Relaxed structures from a DFT study of N on Si's site at the triple Shockley stacking fault (5,3) on (0001) in SiC (P63mc); 4H polytype

They can include metastable forms, forms that only their symmetry keeps from distorting, and reference structures, such as a clean host or a free molecule. Many lattices were held, and may come from another functional. Learned potentials proposed many of the starting structures, and made any amorphous part.

A periodic cell with the fault and a point defect at one site (144 C, 1 N and 143 Si atoms, charge +1), relaxed in r2SCAN:
288
Lattice="9.2277 -5.3276 0 0 10.6552 0 -1.538 -0.8879 30.1988" pbc="T T T"
Si 4.615 -2.663 0.005
Si 7.691 -2.664 0.003
Si 0.001 0 0.005
Si 3.077 0.001 0.005
Si 6.153 0.001 0.005
Si 1.54 2.664 0.005
Si 4.615 2.664 0.005
Si 7.69 2.664 0.005
Si 0.002 5.328 0.005
Si 3.078 5.328 0.005
Si 6.153 5.327 0.005
Si 1.539 7.992 0.003
C 4.615 -2.663 1.896
C 7.691 -2.664 1.894
C 0.001 0 1.896
C 3.077 0 1.896
C 6.153 0 1.896
C 1.539 2.664 1.896
C 4.615 2.664 1.896
C 7.691 2.664 1.896
C 0.001 5.328 1.896
C 3.077 5.328 1.896
C 6.153 5.328 1.896
C 1.539 7.992 1.895
Si 6.153 -3.552 2.523
Si 1.539 -0.888 2.523
Si 4.615 -0.888 2.524
Si 7.691 -0.888 2.523
Si 0.001 1.776 2.523
Si 3.077 1.776 2.524
Si 6.153 1.776 2.524
Si 1.539 4.44 2.524
Si 4.615 4.44 2.524
Si 7.691 4.44 2.524
Si 0.001 7.104 2.523
Si 3.077 7.104 2.523
C 6.152 -3.552 4.41
C 1.538 -0.888 4.41
C 4.614 -0.888 4.41
C 7.69 -0.888 4.41
C 0 1.776 4.41
C 3.076 1.776 4.41
C 6.152 1.776 4.411
C 1.538 4.44 4.41
C 4.614 4.44 4.41
C 7.69 4.439 4.41
C 0 7.103 4.41
C 3.076 7.103 4.41
Si 7.69 -4.44 5.043
Si 3.076 -1.776 5.043
Si 6.152 -1.776 5.043
Si 1.538 0.888 5.043
Si 4.614 0.888 5.043
Si 7.69 0.888 5.043
Si 0 3.551 5.043
Si 3.076 3.552 5.043
Si 6.152 3.551 5.043
Si 1.538 6.215 5.043
Si 4.614 6.215 5.043
Si 0 8.879 5.043
C 7.689 -4.44 6.938
C 3.076 -1.776 6.937
C 6.152 -1.776 6.937
C 1.538 0.887 6.937
C 4.614 0.887 6.938
C 7.69 0.887 6.937
C 0 3.551 6.937
C 3.076 3.551 6.938
C 6.152 3.551 6.938
C 1.538 6.215 6.937
C 4.614 6.215 6.937
C 0 8.879 6.937
Si 6.152 -3.552 7.561
Si 1.538 -0.889 7.561
Si 4.614 -0.889 7.561
Si 7.69 -0.889 7.561
Si 0 1.775 7.561
Si 3.076 1.775 7.561
Si 6.152 1.775 7.561
Si 1.538 4.439 7.561
Si 4.614 4.439 7.561
Si 7.689 4.439 7.561
Si 0 7.103 7.561
Si 3.076 7.103 7.561
C 6.152 -3.552 9.453
C 1.538 -0.889 9.453
C 4.614 -0.889 9.453
C 7.69 -0.889 9.453
C -0.001 1.775 9.453
C 3.076 1.775 9.452
C 6.152 1.775 9.453
C 1.538 4.44 9.453
C 4.614 4.44 9.453
C 7.689 4.439 9.453
C 0 7.103 9.453
C 3.076 7.103 9.453
Si 4.614 -2.665 10.077
Si 7.69 -2.664 10.077
Si -0.001 -0.001 10.076
Si 3.076 -0.001 10.075
Si 6.153 -0.001 10.076
Si 1.538 2.664 10.075
Si 4.614 2.664 10.075
Si 7.69 2.664 10.077
Si 0 5.327 10.077
Si 3.076 5.328 10.076
Si 6.152 5.327 10.077
Si 1.538 7.991 10.077
C 4.614 -2.665 11.972
C 7.689 -2.664 11.972
C -0.001 -0.001 11.97
C 3.076 -0.001 11.968
C 6.153 -0.001 11.97
C 1.538 2.664 11.968
C 4.614 2.664 11.968
C 7.691 2.664 11.972
C -0.001 5.327 11.972
C 3.076 5.328 11.97
C 6.153 5.327 11.972
C 1.538 7.99 11.972
Si 7.691 -4.439 12.594
Si 3.076 -1.776 12.592
Si 6.151 -1.776 12.594
Si 1.537 0.887 12.587
Si 4.615 0.887 12.587
Si 7.689 0.889 12.594
Si 0 3.551 12.592
Si 3.076 3.553 12.587
Si 6.152 3.551 12.592
Si 1.538 6.214 12.594
Si 4.614 6.214 12.594
Si 0.002 8.879 12.594
C 7.693 -4.438 14.492
C 3.076 -1.776 14.489
C 6.149 -1.775 14.492
C 1.538 0.887 14.482
C 4.615 0.887 14.481
C 7.687 0.89 14.492
C 0.001 3.551 14.489
C 3.076 3.552 14.481
C 6.152 3.551 14.489
C 1.538 6.212 14.492
C 4.615 6.212 14.492
C 0.003 8.88 14.492
Si 6.152 -3.552 15.111
Si 1.543 -0.885 15.11
Si 4.61 -0.885 15.11
Si 7.689 -0.888 15.108
Si 0.006 1.777 15.11
Si 3.076 1.776 15.083
Si 6.147 1.777 15.11
Si 1.539 4.434 15.11
Si 4.613 4.434 15.11
Si 7.691 4.44 15.107
Si 0 7.103 15.111
Si 3.076 7.102 15.108
C 6.153 -3.552 17.007
C 1.548 -0.876 17.015
C 4.606 -0.876 17.015
C 7.692 -0.889 17
C 0.015 1.778 17.015
C 3.077 1.776 16.969
C 6.138 1.777 17.015
C 1.545 4.427 17.015
C 4.609 4.426 17.015
C 7.689 4.439 16.999
C 0.001 7.103 17.007
C 3.077 7.105 17
Si 4.611 -2.656 17.624
Si 7.699 -2.665 17.624
Si -0.003 -0.002 17.628
Si 3.077 0.042 17.631
Si 6.157 -0.002 17.628
Si 1.575 2.643 17.631
Si 4.578 2.643 17.631
Si 7.682 2.662 17.624
Si 0.006 5.321 17.624
Si 3.077 5.332 17.628
Si 6.147 5.321 17.624
Si 1.542 7.999 17.624
C 7.729 -2.673 19.518
C 4.603 -2.626 19.518
C -0.015 -0.009 19.521
C 6.168 -0.009 19.521
C 7.651 2.654 19.517
C 0.028 5.299 19.518
C 3.077 5.345 19.521
C 6.125 5.298 19.517
C 1.55 8.029 19.517
C 3.077 0.194 19.58
C 1.707 2.566 19.58
C 4.446 2.566 19.58
Si 6.152 -3.552 20.143
Si 7.706 -0.897 20.148
N 3.077 1.776 20.142
Si 7.674 4.43 20.148
Si 0 7.103 20.143
Si 3.076 7.122 20.148
Si 1.528 -0.843 20.16
Si 4.625 -0.844 20.16
Si 0.034 1.744 20.16
Si 6.119 1.744 20.16
Si 1.582 4.426 20.16
Si 4.57 4.426 20.16
C 3.076 1.775 21.824
C 6.152 -3.552 22.021
C 1.535 -0.891 22.026
C 4.617 -0.891 22.026
C 7.693 -0.89 22.026
C -0.004 1.774 22.026
C 6.156 1.774 22.026
C 1.537 4.443 22.026
C 4.615 4.443 22.026
C 7.686 4.437 22.026
C 0 7.103 22.021
C 3.076 7.107 22.026
Si 1.533 0.884 22.606
Si 4.62 0.884 22.606
Si 3.076 3.557 22.606
Si 7.685 -4.443 22.656
Si 3.076 -1.777 22.658
Si 6.157 -1.779 22.656
Si 7.695 0.885 22.656
Si 0 3.551 22.658
Si 6.152 3.551 22.658
Si 1.538 6.221 22.656
Si 4.614 6.221 22.656
Si -0.005 8.876 22.656
C 7.691 -4.438 24.532
C 3.076 -1.776 24.533
C 6.15 -1.777 24.532
C 1.557 0.898 24.497
C 4.596 0.898 24.497
C 7.69 0.889 24.532
C 3.076 3.53 24.497
C 0 3.551 24.533
C 6.152 3.551 24.533
C 1.537 6.214 24.532
C 4.615 6.214 24.532
C 0.002 8.879 24.532
Si 4.613 -2.665 25.172
Si 7.69 -2.663 25.171
Si 0.006 0.003 25.155
Si 3.077 0.001 25.159
Si 6.146 0.003 25.155
Si 1.54 2.663 25.159
Si 4.614 2.663 25.159
Si 7.691 2.665 25.171
Si -0.001 5.327 25.172
Si 3.076 5.321 25.155
Si 6.154 5.327 25.172
Si 1.539 7.99 25.171
C 0.007 0.004 27.045
C 3.077 0.001 27.048
C 6.147 0.004 27.045
C 1.54 2.663 27.048
C 4.614 2.663 27.048
C 3.077 5.321 27.045
C 4.614 -2.665 27.056
C 7.69 -2.662 27.056
C 7.691 2.665 27.056
C -0.001 5.327 27.057
C 6.154 5.327 27.056
C 1.54 7.99 27.056
Si 7.693 -4.439 27.684
Si 3.077 -1.775 27.685
Si 6.151 -1.774 27.684
Si 1.541 0.889 27.683
Si 4.613 0.889 27.683
Si 7.688 0.889 27.684
Si 3.077 3.549 27.683
Si 0.001 3.551 27.685
Si 6.152 3.551 27.685
Si 1.539 6.213 27.684
Si 4.614 6.213 27.684
Si 0.003 8.881 27.684
C 7.692 -4.44 29.566
C 3.077 -1.774 29.567
C 6.153 -1.774 29.566
C 1.54 0.889 29.566
C 4.615 0.889 29.566
C 7.69 0.888 29.566
C 0.002 3.551 29.568
C 3.077 3.551 29.566
C 6.152 3.551 29.568
C 1.54 6.215 29.566
C 4.614 6.215 29.566
C 0.001 8.881 29.566

A periodic cell with the fault and a point defect at one site (144 C, 1 N and 143 Si atoms, charge +1), relaxed in r2SCAN:
288
Lattice="9.2277 -5.3276 0 0 10.6552 0 -1.538 -0.8879 30.1988" pbc="T T T"
Si 4.61 -2.655 0.01
Si 7.698 -2.664 0.01
Si 3.076 0.043 0.017
Si 6.156 -0.001 0.014
Si 1.574 2.644 0.017
Si 4.578 2.644 0.017
Si 7.681 2.664 0.01
Si 0.005 5.322 0.01
Si 3.076 5.333 0.014
Si 6.146 5.322 0.01
Si 9.223 5.326 0.014
Si 1.541 8 0.01
C 7.728 -2.672 1.904
C 4.603 -2.625 1.904
C -0.016 -0.008 1.907
C 6.168 -0.008 1.907
C 7.651 2.656 1.903
C 0.027 5.3 1.904
C 3.076 5.347 1.907
C 6.124 5.3 1.904
C 1.549 8.031 1.904
C 3.076 0.195 1.966
C 1.706 2.568 1.966
C 4.446 2.568 1.966
Si 6.152 -3.551 2.529
Si 7.706 -0.896 2.533
Si 1.527 -0.842 2.545
Si 4.624 -0.842 2.545
Si 0.033 1.746 2.545
Si 6.118 1.745 2.546
N 3.076 1.777 2.528
Si 1.582 4.428 2.546
Si 4.569 4.428 2.545
Si 7.674 4.432 2.533
Si 0 7.105 2.529
Si 3.076 7.123 2.533
C 3.075 1.777 4.211
C 6.151 -3.551 4.408
C 1.534 -0.89 4.411
C 4.617 -0.89 4.411
C 7.693 -0.889 4.41
C -0.004 1.775 4.411
C 6.155 1.775 4.411
C 1.537 4.445 4.411
C 4.614 4.445 4.411
C 7.686 4.438 4.41
C 0 7.104 4.408
C 3.076 7.109 4.41
Si 7.685 -4.443 5.047
Si 3.076 -1.775 5.046
Si 6.157 -1.777 5.047
Si 1.532 0.886 4.997
Si 4.618 0.886 4.997
Si 7.694 0.885 5.047
Si -0.001 3.553 5.046
Si 3.075 3.558 4.997
Si 6.151 3.553 5.046
Si 1.539 6.222 5.047
Si 4.612 6.222 5.047
Si -0.006 8.878 5.047
C 7.69 -4.439 6.93
C 3.075 -1.778 6.927
C 6.15 -1.775 6.93
C 1.553 0.897 6.894
C 4.597 0.897 6.894
C 7.688 0.888 6.93
C 3.075 3.533 6.894
C -0.003 3.553 6.927
C 6.153 3.553 6.927
C 1.537 6.214 6.93
C 4.613 6.214 6.93
C 0 8.88 6.93
Si 1.541 -0.885 7.549
Si 4.609 -0.885 7.549
Si 0.003 1.778 7.549
Si 6.147 1.778 7.549
Si 1.538 4.435 7.549
Si 4.612 4.435 7.549
Si 6.151 -3.552 7.562
Si 7.688 -0.887 7.562
Si 3.075 1.776 7.552
Si 7.69 4.44 7.562
Si -0.001 7.104 7.562
Si 3.075 7.102 7.562
C 6.151 -3.552 9.441
C 1.537 -0.884 9.432
C 4.613 -0.884 9.432
C 7.69 -0.889 9.441
C 0.004 1.773 9.432
C 3.075 1.775 9.432
C 6.147 1.773 9.432
C 1.542 4.437 9.432
C 4.609 4.437 9.432
C 7.688 4.439 9.441
C -0.001 7.103 9.441
C 3.075 7.104 9.441
Si 4.614 -2.662 10.07
Si 7.691 -2.666 10.07
Si -0.001 0 10.071
Si 3.076 0.001 10.069
Si 6.152 0 10.071
Si 1.539 2.663 10.069
Si 4.612 2.663 10.069
Si 7.687 2.662 10.07
Si 0.002 5.326 10.07
Si 3.076 5.327 10.071
Si 6.149 5.326 10.07
Si 1.537 7.994 10.07
C 4.614 -2.663 11.954
C 7.691 -2.666 11.954
C 0 -0.001 11.954
C 3.076 0 11.953
C 6.152 -0.001 11.954
C 1.539 2.663 11.953
C 4.613 2.663 11.953
C 7.688 2.662 11.954
C 0.002 5.326 11.954
C 3.076 5.327 11.954
C 6.15 5.326 11.954
C 1.538 7.993 11.954
Si 7.689 -4.441 12.586
Si 3.076 -1.776 12.586
Si 6.153 -1.777 12.586
Si 1.538 0.887 12.586
Si 4.614 0.887 12.586
Si 7.69 0.886 12.586
Si 0.001 3.55 12.586
Si 3.076 3.551 12.586
Si 6.151 3.55 12.586
Si 1.538 6.216 12.586
Si 4.614 6.216 12.586
Si -0.001 8.878 12.586
C 7.69 -4.441 14.472
C 3.077 -1.776 14.472
C 6.153 -1.777 14.472
C 1.539 0.887 14.472
C 4.615 0.887 14.472
C 7.691 0.887 14.472
C 0.001 3.551 14.472
C 3.077 3.551 14.472
C 6.152 3.551 14.472
C 1.539 6.215 14.472
C 4.614 6.215 14.472
C 0 8.878 14.472
Si 6.152 -3.553 15.102
Si 1.538 -0.889 15.101
Si 4.615 -0.889 15.101
Si 7.691 -0.889 15.102
Si 0.001 1.775 15.102
Si 3.077 1.775 15.102
Si 6.153 1.775 15.102
Si 1.539 4.439 15.101
Si 4.614 4.439 15.102
Si 7.69 4.438 15.102
Si 0.001 7.102 15.102
Si 3.077 7.103 15.102
C 6.153 -3.553 16.989
C 1.539 -0.889 16.989
C 4.615 -0.889 16.989
C 7.691 -0.889 16.989
C 0.001 1.775 16.989
C 3.077 1.775 16.989
C 6.153 1.775 16.989
C 1.539 4.439 16.989
C 4.615 4.439 16.989
C 7.691 4.439 16.989
C 0.001 7.102 16.989
C 3.077 7.103 16.989
Si 4.615 -2.665 17.621
Si 7.691 -2.665 17.621
Si 0.001 -0.001 17.621
Si 3.077 -0.001 17.621
Si 6.153 -0.001 17.621
Si 1.539 2.663 17.621
Si 4.615 2.663 17.621
Si 7.691 2.663 17.621
Si 0.001 5.327 17.621
Si 3.077 5.327 17.621
Si 6.153 5.327 17.621
Si 1.539 7.99 17.621
C 4.614 -2.665 19.516
C 7.69 -2.665 19.516
C 0.001 -0.001 19.516
C 3.077 -0.001 19.516
C 6.153 -0.001 19.516
C 1.539 2.663 19.516
C 4.615 2.663 19.516
C 7.691 2.663 19.516
C 0.001 5.326 19.516
C 3.077 5.327 19.516
C 6.153 5.327 19.516
C 1.539 7.99 19.516
Si 6.152 -3.553 20.14
Si 1.538 -0.889 20.139
Si 4.614 -0.889 20.139
Si 7.69 -0.889 20.14
Si 0 1.775 20.139
Si 3.077 1.775 20.139
Si 6.153 1.775 20.14
Si 1.539 4.439 20.139
Si 4.615 4.439 20.14
Si 7.69 4.439 20.139
Si 0.001 7.102 20.14
Si 3.076 7.102 20.14
C 6.151 -3.552 22.032
C 1.538 -0.889 22.03
C 4.614 -0.889 22.031
C 7.689 -0.889 22.032
C -0.001 1.775 22.03
C 3.076 1.775 22.03
C 6.152 1.775 22.032
C 1.538 4.438 22.031
C 4.614 4.439 22.032
C 7.69 4.439 22.031
C 0 7.102 22.032
C 3.076 7.102 22.032
Si 7.689 -4.44 22.653
Si 3.076 -1.777 22.654
Si 6.151 -1.777 22.656
Si 1.538 0.887 22.652
Si 4.614 0.887 22.653
Si 7.69 0.887 22.656
Si -0.001 3.551 22.654
Si 3.076 3.551 22.654
Si 6.152 3.551 22.656
Si 1.538 6.214 22.656
Si 4.614 6.214 22.656
Si 0 8.878 22.653
C 7.689 -4.44 24.546
C 3.075 -1.777 24.546
C 1.537 0.888 24.545
C 4.614 0.888 24.546
C -0.001 3.551 24.547
C 3.076 3.551 24.547
C 0 8.878 24.547
C 6.151 -1.776 24.551
C 7.689 0.888 24.551
C 6.152 3.552 24.551
C 1.538 6.214 24.551
C 4.613 6.215 24.551
Si 4.612 -2.664 25.176
Si 7.69 -2.664 25.174
Si -0.002 -0.001 25.169
Si 3.077 -0.001 25.169
Si 6.15 0.001 25.176
Si 1.538 2.665 25.169
Si 4.613 2.663 25.174
Si 7.691 2.664 25.176
Si -0.001 5.326 25.176
Si 3.076 5.326 25.176
Si 6.153 5.329 25.176
Si 1.538 7.991 25.174
C 4.61 -2.662 27.079
C 7.69 -2.664 27.075
C -0.001 0 27.068
C 3.076 0 27.068
C 6.149 0.003 27.079
C 1.538 2.665 27.068
C 4.613 2.664 27.075
C 7.693 2.665 27.079
C -0.001 5.324 27.079
C 3.076 5.324 27.079
C 6.154 5.33 27.079
C 1.538 7.992 27.075
Si 7.695 -4.437 27.695
Si 3.071 -1.772 27.695
Si 6.15 -1.775 27.692
Si 1.538 0.888 27.667
Si 4.608 0.89 27.695
Si 7.689 0.888 27.696
Si 0.001 3.546 27.695
Si 3.075 3.546 27.695
Si 6.153 3.553 27.692
Si 1.538 6.215 27.692
Si 4.614 6.216 27.696
Si 0.004 8.883 27.695
C 7.704 -4.437 29.599
C 3.067 -1.763 29.599
C 6.153 -1.776 29.584
C 1.538 0.889 29.553
C 4.599 0.89 29.599
C 7.689 0.889 29.591
C 0.006 3.539 29.599
C 3.07 3.539 29.599
C 6.15 3.552 29.584
C 1.538 6.218 29.584
C 4.614 6.216 29.591
C 0.008 8.892 29.599

A periodic cell with the fault and a point defect at one site (144 C, 1 N and 143 Si atoms, charge +1), relaxed in r2SCAN:
288
Lattice="9.2277 -5.3276 0 0 10.6552 0 -1.538 -0.8879 30.1988" pbc="T T T"
Si 4.598 -2.653 0.016
Si 7.676 -2.71 0.029
Si 3.043 0.036 0.029
Si 6.152 0.001 0.017
Si 1.553 2.618 0.029
Si 4.631 2.674 0.015
Si 7.738 2.676 0.029
Si 0.001 5.309 0.016
Si 3.076 5.328 0.017
Si 6.186 5.364 0.029
Si 1.491 8.003 0.028
C 0.001 0.001 1.709
C 4.611 -2.661 1.901
C 7.681 -2.663 1.901
C 3.082 0.009 1.901
C 6.152 0.001 1.899
C 1.548 2.665 1.901
C 4.618 2.667 1.901
C 7.695 2.656 1.901
C 0.001 5.324 1.901
C 3.077 5.328 1.899
C 6.148 5.336 1.901
C 1.534 7.984 1.901
Si 6.146 -3.547 2.538
Si 1.545 -0.891 2.474
Si 4.617 -0.886 2.529
Si 7.688 -0.885 2.529
Si 0.001 1.784 2.474
Si 3.083 1.78 2.538
Si 6.152 1.774 2.529
Si 1.541 4.442 2.529
Si 4.612 4.441 2.529
Si 7.684 4.437 2.475
Si 0 7.097 2.538
Si 3.077 7.101 2.529
C 6.149 -3.55 4.41
C 1.521 -0.878 4.366
C 4.613 -0.885 4.405
C 7.688 -0.89 4.405
C 0 1.757 4.366
C 3.079 1.778 4.41
C 6.155 1.776 4.405
C 1.54 4.438 4.405
C 4.616 4.443 4.405
C 7.707 4.45 4.367
C 0 7.101 4.41
C 3.073 7.104 4.405
Si 7.691 -4.44 5.03
Si 3.07 -1.772 5.027
Si 6.149 -1.775 5.046
Si 1.537 0.888 5.029
Si 4.616 0.89 5.046
Si 7.691 0.886 5.046
Si 0 3.545 5.027
Si 3.079 3.553 5.046
Si 6.158 3.556 5.028
Si 1.538 6.213 5.046
Si 4.612 6.218 5.046
Si 0 8.881 5.03
C 7.691 -4.44 6.919
C 3.069 -1.772 6.918
C 6.15 -1.775 6.93
C 1.536 0.887 6.918
C 4.615 0.89 6.93
C 7.69 0.886 6.93
C 0 3.545 6.918
C 3.078 3.552 6.93
C 6.158 3.555 6.918
C 1.537 6.214 6.93
C 4.612 6.217 6.93
C 0 8.881 6.919
Si 6.152 -3.552 7.557
Si 1.535 -0.886 7.555
Si 4.611 -0.887 7.557
Si 7.69 -0.89 7.557
Si 0 1.773 7.555
Si 3.075 1.776 7.557
Si 6.154 1.778 7.557
Si 1.537 4.437 7.557
Si 4.616 4.441 7.557
Si 7.692 4.441 7.555
Si 0 7.104 7.557
Si 3.074 7.106 7.557
C 6.153 -3.552 9.44
C 1.537 -0.887 9.439
C 4.612 -0.888 9.44
C 7.691 -0.889 9.44
C 0 1.775 9.439
C 3.075 1.776 9.44
C 6.152 1.778 9.44
C 1.537 4.439 9.44
C 4.615 4.439 9.44
C 7.69 4.44 9.439
C 0 7.105 9.44
C 3.076 7.105 9.44
Si 4.614 -2.664 10.072
Si 7.69 -2.664 10.072
Si 0 0 10.072
Si 3.075 0 10.072
Si 6.152 0 10.07
Si 1.537 2.664 10.072
Si 4.613 2.664 10.072
Si 7.69 2.665 10.072
Si 0 5.329 10.072
Si 3.076 5.328 10.07
Si 6.153 5.328 10.072
Si 1.538 7.993 10.072
C 4.614 -2.664 11.958
C 7.69 -2.663 11.958
C 0 0.001 11.958
C 3.076 0 11.958
C 6.152 0.001 11.957
C 1.538 2.664 11.958
C 4.614 2.664 11.958
C 7.69 2.665 11.958
C 0 5.328 11.958
C 3.076 5.328 11.957
C 6.152 5.328 11.958
C 1.538 7.992 11.958
Si 7.69 -4.439 12.588
Si 3.076 -1.775 12.588
Si 6.152 -1.775 12.587
Si 1.538 0.888 12.588
Si 4.614 0.888 12.587
Si 7.69 0.889 12.587
Si 0 3.552 12.588
Si 3.076 3.552 12.587
Si 6.152 3.552 12.588
Si 1.538 6.216 12.587
Si 4.614 6.216 12.587
Si 0 8.88 12.588
C 7.691 -4.439 14.476
C 3.077 -1.775 14.476
C 6.153 -1.775 14.476
C 1.539 0.889 14.476
C 4.615 0.888 14.476
C 7.69 0.889 14.476
C 0.001 3.553 14.476
C 3.076 3.552 14.476
C 6.152 3.552 14.476
C 1.539 6.216 14.475
C 4.615 6.216 14.476
C 0.001 8.88 14.476
Si 6.153 -3.551 15.103
Si 1.539 -0.887 15.103
Si 4.615 -0.887 15.103
Si 7.691 -0.887 15.103
Si 0.001 1.777 15.103
Si 3.077 1.777 15.103
Si 6.152 1.776 15.103
Si 1.539 4.44 15.103
Si 4.614 4.44 15.103
Si 7.69 4.44 15.103
Si 0.001 7.104 15.103
Si 3.077 7.104 15.103
C 6.153 -3.551 16.992
C 1.54 -0.887 16.992
C 4.615 -0.887 16.992
C 7.691 -0.887 16.992
C 0.002 1.777 16.992
C 3.077 1.777 16.992
C 6.153 1.776 16.992
C 1.539 4.441 16.992
C 4.615 4.441 16.992
C 7.691 4.44 16.992
C 0.002 7.104 16.992
C 3.077 7.104 16.992
Si 4.615 -2.663 17.623
Si 7.691 -2.663 17.622
Si 0.002 0.001 17.622
Si 3.078 0.001 17.623
Si 6.153 0 17.623
Si 1.539 2.665 17.623
Si 4.615 2.665 17.622
Si 7.691 2.664 17.621
Si 0.001 5.328 17.623
Si 3.077 5.328 17.623
Si 6.153 5.329 17.621
Si 1.539 7.992 17.622
C 4.615 -2.663 19.52
C 7.691 -2.663 19.519
C 0.002 0.001 19.518
C 3.078 0.001 19.52
C 6.153 0 19.52
C 1.54 2.665 19.52
C 4.615 2.665 19.519
C 7.691 2.664 19.518
C 0.001 5.328 19.52
C 3.077 5.328 19.52
C 6.153 5.329 19.518
C 1.539 7.992 19.519
Si 6.153 -3.551 20.14
Si 1.539 -0.887 20.139
Si 4.615 -0.887 20.143
Si 7.691 -0.888 20.141
Si 0.001 1.777 20.139
Si 3.078 1.777 20.141
Si 6.153 1.776 20.139
Si 1.539 4.44 20.143
Si 4.615 4.44 20.139
Si 7.691 4.44 20.138
Si 0.001 7.104 20.14
Si 3.076 7.104 20.141
C 6.151 -3.552 22.033
C 1.538 -0.887 22.033
C 4.614 -0.888 22.04
C 7.69 -0.889 22.035
C 0.001 1.776 22.033
C 3.077 1.777 22.035
C 6.152 1.776 22.033
C 1.538 4.44 22.04
C 4.614 4.44 22.033
C 7.69 4.44 22.03
C 0 7.103 22.033
C 3.075 7.104 22.035
Si 7.69 -4.44 22.651
Si 3.074 -1.776 22.658
Si 6.153 -1.778 22.658
Si 1.539 0.889 22.653
Si 4.615 0.89 22.658
Si 7.69 0.887 22.653
Si -0.001 3.55 22.658
Si 3.078 3.552 22.658
Si 6.152 3.552 22.651
Si 1.537 6.218 22.658
Si 4.613 6.216 22.653
Si 0 8.88 22.651
C 7.69 -4.442 24.545
C 1.54 0.889 24.548
C 7.69 0.886 24.548
C 6.154 3.553 24.545
C 4.612 6.217 24.548
C -0.002 8.881 24.545
C 3.071 -1.775 24.556
C 6.154 -1.78 24.556
C 4.617 0.892 24.556
C -0.002 3.547 24.556
C 3.081 3.553 24.556
C 1.535 6.22 24.556
Si 4.61 -2.663 25.175
Si 7.69 -2.676 25.183
Si 0.001 0.001 25.164
Si 3.078 0.003 25.175
Si 6.153 -0.003 25.175
Si 1.542 2.665 25.175
Si 4.625 2.67 25.183
Si 7.69 2.663 25.164
Si -0.001 5.324 25.175
Si 3.074 5.331 25.175
Si 6.151 5.328 25.164
Si 1.527 7.998 25.183
C 4.605 -2.662 27.074
C 7.69 -2.691 27.102
C 0.004 0.003 27.063
C 3.082 0.007 27.073
C 6.155 -0.008 27.074
C 1.547 2.666 27.074
C 4.638 2.678 27.102
C 7.69 2.659 27.063
C -0.003 5.319 27.074
C 3.07 5.335 27.074
C 6.148 5.33 27.063
C 1.514 8.005 27.102
Si 7.69 -4.485 27.696
Si 3.067 -1.767 27.693
Si 6.15 -1.788 27.693
Si 1.546 0.892 27.686
Si 4.626 0.892 27.693
Si 7.69 0.88 27.686
Si 0.003 3.54 27.693
Si 3.085 3.56 27.693
Si 6.192 3.575 27.696
Si 1.526 6.22 27.693
Si 4.607 6.22 27.686
Si -0.04 8.903 27.696
C 7.69 -4.627 29.637
C 3.04 -1.764 29.58
C 6.161 -1.813 29.58
C 1.554 0.897 29.575
C 4.643 0.915 29.58
C 7.69 0.871 29.575
C -0.008 3.515 29.58
C 3.113 3.564 29.58
C 6.315 3.646 29.637
C 1.511 6.242 29.58
C 4.599 6.225 29.575
C -0.162 8.974 29.637
N -1.538 -0.887 30.192
